Relaxed point defects in MgZnTe2 (R3m)

Each is one defect in a periodic cell, named by the atoms that it adds and removes. Nearby atoms may have rearranged, and its site needn't be the most stable one. Unless it was free, the lattice is the bulk crystal's, which may come from another functional.

Mg in place of one Te atom (Mg13Te23Zn12, charge -1, atomic moments summing to 0.5 μB), relaxed in r2SCAN+rVV10:
48
Lattice="-8.8269 2.5481 -7.2809 -2.2067 -8.9183 -7.2809 -11.0336 1.274 7.2809" pbc="T T T"
Mg -10.957 -6.329 -13.445
Zn -11.138 -4.032 -11.71
Mg -10.962 -6.337 -10.371
Te -11.046 -3.921 -8.509
Te -6.677 -3.855 -8.333
Te -15.414 -3.823 -8.31
Te -4.231 -7.735 -8.089
Te -8.817 0.202 -8.092
Mg -10.968 -1.347 -7.416
Mg -13.203 -5.098 -7.254
Mg -8.889 -5.129 -7.254
Mg -17.626 -5.065 -7.242
Te -4.483 -5.005 -4.55
Te -11.046 -1.352 -4.595
Te -6.578 -1.383 -4.555
Te -13.323 2.584 -4.597
Te -17.561 -5.147 -4.455
Te -15.457 -1.275 -4.497
Te -19.86 -1.179 -4.456
Te -13.219 -5.117 -4.442
Te -8.889 -5.134 -4.435
Zn -6.845 1.288 -4.447
Zn -11.029 1.288 -4.06
Zn -6.612 -6.349 -3.691
Zn -17.708 -2.581 -3.71
Zn -13.252 -2.556 -3.657
Zn -8.809 -2.552 -3.695
Zn -4.385 -2.53 -3.67
Zn -15.466 1.276 -3.658
Zn -15.387 -6.389 -3.484
Zn -11.071 -6.385 -3.441
Te -10.975 1.307 -1.177
Te -6.713 1.314 -1.228
Te -13.226 -2.534 -1.007
Te -8.816 -2.521 -1.033
Te -4.382 -2.527 -1.022
Te -15.426 1.283 -1.008
Te -11.141 -6.434 -0.771
Mg -17.68 -0.025 -0.052
Mg -4.444 0.098 -0.136
Mg -15.484 -3.832 -0.049
Mg -10.997 -3.817 0.038
Mg -6.601 -3.808 -0.023
Mg -13.188 0.03 -0.012
Mg -8.809 0.03 0.026
Te -13.194 0.024 2.809
Te -8.841 0.037 2.836
Zn -11.019 -1.221 3.794

Mg in place of one Te atom (Mg13Te23Zn12, charge -3, atomic moments summing to 0.4 μB), loosely relaxed in r2SCAN+rVV10:
48
Lattice="-8.8269 2.5481 -7.2809 -2.2067 -8.9183 -7.2809 -11.0336 1.274 7.2809" pbc="T T T"
Zn -11.222 -4.899 -11.882
Mg -10.985 -6.339 -9.636
Te -4.433 -7.634 -8.357
Te -8.829 -0.019 -8.361
Te -15.404 -3.814 -8.27
Te -6.606 -3.814 -8.299
Te -11 -3.837 -8.213
Mg -15.407 -1.249 -7.261
Mg -4.425 -5.117 -7.227
Mg -17.638 -5.05 -7.232
Mg -11.009 -1.252 -7.2
Mg -6.645 -1.272 -7.232
Mg -13.206 -5.061 -7.138
Mg -8.788 -5.069 -7.127
Mg -8.941 2.482 -7.088
Zn -10.264 1.718 -4.872
Zn -7.644 1.652 -4.6
Te -4.308 -5.198 -4.464
Te -17.756 -5.099 -4.49
Te -19.91 -1.36 -4.494
Te -15.41 -1.255 -4.461
Te -6.652 -1.132 -4.47
Te -13.247 -5.09 -4.389
Te -8.791 -5.076 -4.361
Te -11.021 -1.181 -4.426
Te -13.154 2.51 -4.424
Zn -4.565 -2.637 -3.771
Zn -6.542 -6.399 -3.697
Zn -15.562 -6.337 -3.714
Zn -17.672 -2.56 -3.728
Zn -8.807 -2.467 -3.7
Zn -11.021 -6.362 -3.586
Zn -13.164 -2.518 -3.635
Zn -15.382 1.32 -3.637
Te -11.093 -6.406 -0.951
Te -13.221 -2.537 -0.965
Te -8.799 -2.511 -0.991
Te -4.384 -2.528 -1.023
Te -15.429 1.288 -0.967
Te -10.947 1.328 -0.959
Te -6.619 1.316 -0.932
Mg -10.986 -3.832 0.045
Mg -13.187 0.033 0.023
Mg -8.783 0.016 0.14
Mg -4.386 0.015 0.084
Te -13.267 -0.017 2.792
Te -8.823 -0.005 2.891
Zn -11.059 -1.388 3.563

Zn in place of one Te atom (Mg12Te23Zn13, charge +2), loosely relaxed in r2SCAN+rVV10:
48
Lattice="-8.8269 2.5481 -7.2809 -2.2067 -8.9183 -7.2809 -11.0336 1.274 7.2809" pbc="T T T"
Zn -11.023 -3.131 -10.769
Te -4.44 -7.619 -8.271
Te -11.043 -3.864 -8.32
Te -15.47 -3.81 -8.306
Te -6.596 -3.83 -8.303
Te -8.823 -0.053 -8.28
Mg -17.66 -5.112 -7.322
Mg -13.292 -5.084 -7.312
Mg -8.794 -5.079 -7.311
Mg -11.073 -1.297 -7.317
Te -6.616 -1.353 -4.55
Zn -8.849 1.162 -4.589
Te -13.277 2.572 -4.558
Te -17.623 -5.069 -4.529
Te -13.247 -5.106 -4.518
Te -8.832 -5.134 -4.525
Te -4.468 -5.06 -4.532
Te -11.038 -1.385 -4.532
Te -15.455 -1.274 -4.519
Te -19.789 -1.21 -4.525
Zn -13.328 -2.606 -3.657
Zn -4.359 -2.535 -3.668
Zn -15.478 1.26 -3.684
Zn -15.432 -6.371 -3.645
Zn -11.048 -6.351 -3.646
Zn -6.642 -6.376 -3.63
Zn -8.812 -2.635 -3.638
Zn -17.634 -2.54 -3.631
Zn -11.413 1.037 -3.615
Zn -6.272 1.06 -3.606
Te -15.405 1.28 -1.057
Te -10.982 1.297 -1.083
Te -6.693 1.295 -1.074
Te -11.052 -6.371 -0.988
Te -8.82 -2.572 -1.031
Te -13.216 -2.502 -1.042
Te -4.415 -2.528 -1.046
Mg -17.586 -0.003 -0.068
Mg -4.464 0.019 -0.064
Mg -15.394 -3.779 -0.037
Mg -11.048 -3.808 -0.038
Mg -6.606 -3.818 -0.021
Mg -8.843 -0.05 -0.008
Mg -13.199 0.038 -0.021
Te -13.213 0.023 2.774
Te -8.814 0.041 2.777
Zn -10.995 -1.204 3.614
Mg -11.063 1.241 7.106

Zn in place of one Te atom (Mg12Te23Zn13, charge -2), relaxed in r2SCAN+rVV10:
48
Lattice="-8.8269 2.5481 -7.2809 -2.2067 -8.9183 -7.2809 -11.0336 1.274 7.2809" pbc="T T T"
Mg -10.688 -6.178 -13.937
Zn -11.046 -4.062 -11.671
Zn -11.225 -6.469 -11.385
Te -11.042 -3.865 -8.58
Te -6.657 -3.847 -8.355
Te -15.388 -3.815 -8.348
Te -4.246 -7.738 -8.121
Te -8.82 0.192 -8.132
Mg -8.916 -5.144 -7.403
Mg -10.989 -1.37 -7.363
Mg -17.557 -5.088 -7.262
Mg -13.156 -5.101 -7.337
Mg -4.465 -5.128 -7.312
Mg -6.673 -1.306 -7.314
Te -8.826 -5.098 -4.564
Te -17.538 -5.124 -4.485
Te -13.228 -5.129 -4.502
Te -4.453 -5.047 -4.545
Te -15.436 -1.27 -4.5
Te -11.089 -1.314 -4.539
Te -6.599 -1.333 -4.547
Te -19.817 -1.162 -4.489
Te -13.302 2.52 -4.539
Zn -6.848 1.384 -4.399
Zn -11.003 -6.352 -3.66
Zn -6.607 -6.401 -3.738
Zn -17.668 -2.562 -3.728
Zn -13.231 -2.588 -3.668
Zn -8.846 -2.525 -3.742
Zn -15.475 1.297 -3.671
Zn -4.468 -2.58 -3.624
Zn -10.988 1.299 -3.616
Zn -15.384 -6.39 -3.511
Te -6.666 1.296 -1.306
Te -8.79 -2.5 -1.07
Te -10.938 -6.319 -0.99
Te -13.258 -2.572 -1.004
Te -4.397 -2.537 -0.979
Te -15.475 1.27 -1.007
Te -11.146 1.21 -0.898
Mg -8.788 0.077 -0.058
Mg -4.482 0.09 -0.084
Mg -6.616 -3.82 -0.02
Mg -10.976 -3.746 0.015
Mg -13.324 -0.049 0.11
Te -8.846 0.03 2.778
Te -13.265 -0.012 2.888
Zn -11.021 -1.212 3.76

Zn in place of one Te atom (Mg12Te23Zn13, charge -4), loosely relaxed in r2SCAN+rVV10:
48
Lattice="-8.8269 2.5481 -7.2809 -2.2067 -8.9183 -7.2809 -11.0336 1.274 7.2809" pbc="T T T"
Mg -11.008 -6.314 -14.381
Zn -11.399 -5.336 -11.84
Zn -9.337 -6.299 -10.733
Te -4.401 -7.679 -8.358
Te -8.878 0.058 -8.397
Te -15.404 -3.824 -8.296
Te -10.987 -3.808 -8.349
Te -6.596 -3.789 -8.304
Mg -17.637 -5.061 -7.253
Mg -13.122 -5.049 -7.266
Mg -4.451 -5.166 -7.222
Mg -8.849 -5.044 -7.24
Mg -11.021 -1.326 -7.242
Mg -6.742 -1.235 -7.238
Zn -8.566 1.193 -4.863
Te -4.224 -5.367 -4.48
Te -13.229 -5.154 -4.48
Te -8.756 -5.053 -4.459
Te -17.623 -5.039 -4.495
Te -19.873 -1.301 -4.52
Te -15.399 -1.251 -4.488
Te -6.722 -1.099 -4.479
Te -11.104 -1.237 -4.441
Te -13.23 2.492 -4.428
Zn -4.676 -2.777 -3.847
Zn -15.498 -6.42 -3.713
Zn -10.964 -6.354 -3.688
Zn -6.535 -6.396 -3.729
Zn -13.194 -2.608 -3.662
Zn -17.648 -2.475 -3.736
Zn -8.855 -2.464 -3.729
Zn -15.454 1.31 -3.649
Zn -10.614 1.71 -3.573
Te -11.007 -6.355 -1.057
Te -4.397 -2.564 -1.064
Te -13.257 -2.588 -0.985
Te -8.802 -2.503 -1.024
Te -15.492 1.277 -0.977
Te -6.529 1.32 -0.953
Te -11.065 1.273 -0.885
Mg -10.984 -3.813 0.034
Mg -6.584 -3.8 -0.008
Mg -13.276 -0.023 0.041
Mg -8.762 0.076 -0.008
Mg -4.376 -0.035 0.055
Te -13.347 -0.069 2.793
Te -8.833 0.013 2.786
Zn -11.074 -1.352 3.534

Zn in place of one Te atom (Mg12Te23Zn13, charge +1, atomic moments summing to 0.5 μB), relaxed in r2SCAN+rVV10:
48
Lattice="-8.8269 2.5481 -7.2809 -2.2067 -8.9183 -7.2809 -11.0336 1.274 7.2809" pbc="T T T"
Zn -11.026 -3.196 -10.763
Te -4.418 -7.668 -8.254
Te -11.031 -3.9 -8.303
Te -6.607 -3.852 -8.3
Te -15.456 -3.818 -8.307
Te -8.816 -0.063 -8.277
Mg -8.785 -5.155 -7.298
Mg -17.644 -5.113 -7.3
Mg -13.289 -5.144 -7.308
Mg -11.043 -1.329 -7.277
Mg -8.856 2.475 -7.325
Te -13.356 2.563 -4.574
Te -17.56 -5.105 -4.518
Te -13.226 -5.138 -4.506
Te -8.848 -5.121 -4.503
Te -4.465 -5.102 -4.527
Te -6.598 -1.356 -4.522
Te -19.789 -1.251 -4.514
Te -15.447 -1.291 -4.508
Te -11.054 -1.344 -4.51
Zn -8.831 1.795 -4.358
Zn -11.22 1.248 -3.836
Zn -6.472 1.214 -3.815
Zn -13.276 -2.603 -3.667
Zn -8.821 -2.583 -3.66
Zn -4.398 -2.558 -3.665
Zn -15.5 1.244 -3.665
Zn -15.399 -6.417 -3.634
Zn -11.038 -6.399 -3.63
Zn -6.668 -6.404 -3.641
Zn -17.61 -2.589 -3.64
Te -11.012 1.283 -1.164
Te -6.672 1.272 -1.153
Te -11.066 -6.404 -0.961
Te -8.822 -2.565 -1.025
Te -4.387 -2.568 -1.036
Te -13.226 -2.536 -1.035
Te -15.429 1.268 -1.036
Mg -13.192 0.025 -0.051
Mg -8.848 -0.004 -0.054
Mg -4.487 -0.003 -0.082
Mg -15.409 -3.818 -0.036
Mg -11.039 -3.824 -0.035
Mg -6.607 -3.819 -0.018
Mg -17.602 -0.034 -0.013
Te -13.228 -0.015 2.761
Te -8.837 0.007 2.755
Zn -11.017 -1.229 3.618

Zn in place of one Te atom (Mg12Te23Zn13, charge -3, atomic moments summing to 0.4 μB), relaxed in r2SCAN+rVV10:
48
Lattice="-8.8269 2.5481 -7.2809 -2.2067 -8.9183 -7.2809 -11.0336 1.274 7.2809" pbc="T T T"
Mg -10.866 -6.273 -13.958
Zn -10.936 -4.133 -11.635
Zn -11.196 -6.455 -11.395
Te -11.022 -3.806 -8.455
Te -15.401 -3.819 -8.329
Te -6.636 -3.831 -8.342
Te -4.299 -7.729 -8.213
Te -8.841 0.144 -8.212
Mg -8.898 -5.136 -7.373
Mg -4.461 -5.154 -7.287
Mg -17.618 -5.073 -7.301
Mg -13.144 -5.097 -7.336
Mg -10.997 -1.337 -7.293
Mg -6.694 -1.286 -7.29
Te -17.535 -5.082 -4.531
Te -13.234 -5.15 -4.513
Te -8.792 -5.077 -4.544
Te -4.393 -5.093 -4.518
Te -15.413 -1.254 -4.5
Te -11.083 -1.328 -4.491
Te -6.609 -1.252 -4.522
Te -19.787 -1.174 -4.53
Te -13.304 2.525 -4.488
Zn -6.85 1.518 -4.348
Zn -6.583 -6.384 -3.723
Zn -10.984 -6.338 -3.664
Zn -13.23 -2.618 -3.676
Zn -4.515 -2.603 -3.665
Zn -17.64 -2.542 -3.723
Zn -8.813 -2.512 -3.726
Zn -15.499 1.318 -3.674
Zn -10.951 1.309 -3.733
Zn -15.43 -6.402 -3.571
Te -6.6 1.277 -1.176
Te -8.8 -2.514 -1.051
Te -11.029 -6.369 -1.014
Te -13.266 -2.575 -1.009
Te -4.395 -2.537 -0.996
Te -15.48 1.262 -1.007
Te -11.114 1.226 -0.935
Mg -8.778 0.081 -0.055
Mg -10.994 -3.806 -0.021
Mg -6.604 -3.814 -0.02
Mg -4.451 0.064 -0.01
Mg -13.287 -0.03 0.072
Te -13.295 -0.032 2.845
Te -8.866 0.036 2.769
Zn -11.05 -1.237 3.71

One Zn vacancy (Mg23Te46Zn22, charge -2), relaxed in r2SCAN+rVV10:
91
Lattice="0 2.5481 14.5617 13.2403 -2.5481 7.2809 11.0336 11.4664 0" pbc="T T T"
Te 4.396 -0.008 2.769
Te 6.619 3.826 2.763
Te 8.823 7.649 2.766
Te 13.239 7.641 2.766
Te 11.031 11.465 2.765
Zn 4.417 2.54 3.604
Zn 8.822 2.537 3.599
Zn 6.627 6.376 3.608
Zn 11.032 6.375 3.605
Zn 13.216 10.177 3.641
Te 11.049 -1.297 6.247
Te 4.412 2.547 6.239
Te 8.833 2.541 6.249
Te 13.242 2.538 6.248
Te 11.032 6.363 6.243
Te 6.619 6.372 6.256
Te 15.446 6.365 6.258
Te 8.839 10.198 6.268
Te 13.213 10.197 6.273
Te 17.648 10.181 6.258
Mg 11.039 1.235 7.254
Mg 15.448 1.238 7.253
Mg 6.615 1.271 7.261
Mg 4.412 5.09 7.274
Mg 8.83 5.09 7.269
Mg 13.233 5.084 7.264
Mg 17.675 5.101 7.256
Mg 15.42 8.923 7.283
Mg 19.876 8.894 7.25
Mg 2.225 1.278 7.361
Mg 11.023 8.888 7.364
Te 6.632 1.268 10.044
Te 11.045 1.258 10.048
Te 15.45 1.262 10.05
Te 19.852 8.913 10.049
Te 2.141 1.232 10.089
Te 4.429 5.113 10.058
Te 8.83 5.079 10.053
Te 13.25 5.075 10.051
Te 17.654 5.098 10.057
Te 15.419 8.926 10.068
Te 11.032 9 10.09
Zn 2.245 3.72 10.839
Zn 8.929 7.664 10.849
Zn 13.125 7.661 10.845
Zn 15.377 11.538 10.843
Zn 8.821 0 10.883
Zn 13.244 -0.023 10.915
Zn 6.627 3.814 10.875
Zn 11.039 3.807 10.878
Zn 15.446 3.811 10.882
Zn 22.064 7.649 10.914
Zn 17.613 7.664 10.886
Te 11.04 11.461 13.357
Te 8.826 -0.01 13.521
Te 13.241 -0.029 13.548
Te 2.19 3.803 13.519
Te 6.611 3.82 13.532
Te 11.035 3.816 13.531
Te 15.441 3.813 13.533
Te 17.652 7.635 13.538
Te 8.83 7.664 13.526
Te 13.24 7.666 13.523
Te 15.436 11.453 13.52
Mg 4.391 2.53 14.529
Mg 8.82 2.537 14.541
Mg 6.641 6.382 14.526
Mg 11.035 6.386 14.522
Mg 15.42 6.377 14.537
Mg 17.634 10.201 14.541
Mg 8.947 10.256 14.515
Mg 13.135 10.26 14.515
Mg 11.036 13.877 14.514
Mg 13.234 2.518 14.563
Mg 19.873 6.38 14.568
Mg 22.045 10.195 14.644
Te 13.239 2.516 17.347
Te 8.81 2.552 17.332
Te 11.031 6.366 17.323
Te 15.444 6.358 17.338
Te 17.63 10.189 17.336
Te 19.886 6.389 17.351
Te 22.134 10.149 17.372
Zn 10.995 1.163 18.132
Zn 19.924 8.997 18.129
Zn 13.23 5.056 18.155
Zn 17.687 5.114 18.155
Zn 15.434 8.914 18.168
Zn 17.64 12.731 18.169
Te 17.648 5.092 20.812
Te 19.882 8.897 20.806
